Relaxed structures: Mg3Cu2As2Te

One point defect at a time was put into Mg3Cu2As2Te: Cu vacancy; Cu interstitial. The perfect cell has 32 atoms. Its lattice was held, and the atoms relaxed.

Mg3Cu2As2Te (P4/mmm), relaxed in PBEsol (VASP):
{"group": "P4/mmm", "cell": {"a": 3.988, "c": 9.415}, "sites": [["As", "2g", 0, 0, 0.1825], ["Cu", "2f", 0, 0.5, 0], ["Mg", "1b", 0, 0, 0.5], ["Mg", "2h", 0.5, 0.5, 0.201], ["Te", "1d", 0.5, 0.5, 0.5]]}

A neutral Cu vacancy in Mg3Cu2As2Te (P4/mmm), 32-atom cell, relaxed in PBEsol (VASP):
{"group": "Immm", "cell": {"a": 7.975, "b": 7.975, "c": 18.83}, "sites": [["As", "8m", 0.2395, 0.5, 0.4093], ["As", "8m", 0.2478, 0, 0.4103], ["Cu", "2b", 0, 0.5, 0.5], ["Cu", "2c", 0, 0, 0.5], ["Cu", "2d", 0, 0.5, 0], ["Cu", "8n", 0.2258, 0.2451, 0.5], ["Mg", "8l", 0, 0.221, 0.0878], ["Mg", "8l", 0, 0.2515, 0.3899], ["Mg", "8m", 0.2456, 0.5, 0.255], ["Te", "8l", 0, 0.2479, 0.2379]]}

A neutral Cu interstitial in Mg3Cu2As2Te (P4/mmm), 32-atom cell, relaxed in PBEsol (VASP):
33
Lattice="0 7.9755 0 -7.9755 0 0 3.9877 3.9877 9.415" pbc="T T T"
Cu -0.028 2.184 0.126
Cu -0.028 5.791 0.126
Cu -2.51 7.975 0.346
As -0.215 7.975 1.323
As -4.195 3.988 1.537
Mg -5.892 1.694 1.744
Mg -5.892 6.282 1.744
Mg -2.19 2.132 1.834
As -0.012 3.988 1.835
Mg -2.19 5.844 1.834
As -3.943 7.975 2.323
Cu -6.103 3.988 3.253
Mg 0.039 7.975 4.083
Mg -3.82 3.988 4.518
Te -1.818 2.016 4.622
Te -1.818 5.959 4.622
Te 2 6.06 4.767
Te 2 9.891 4.767
Mg -3.829 7.975 4.972
Mg 0.046 3.988 5.356
As -3.979 3.988 7.128
As -0.015 7.975 7.35
Mg -2.151 6.042 7.404
Mg -2.151 9.909 7.404
Mg 2.042 5.715 7.594
Mg 2.042 10.236 7.594
As -4.087 7.975 7.768
As -0.224 3.988 8.072
Cu -2.497 3.988 9.041
Cu -0.076 6.227 9.141
Cu 1.835 7.975 9.054
Cu -0.076 9.724 9.141
Cu -2.108 7.975 9.351
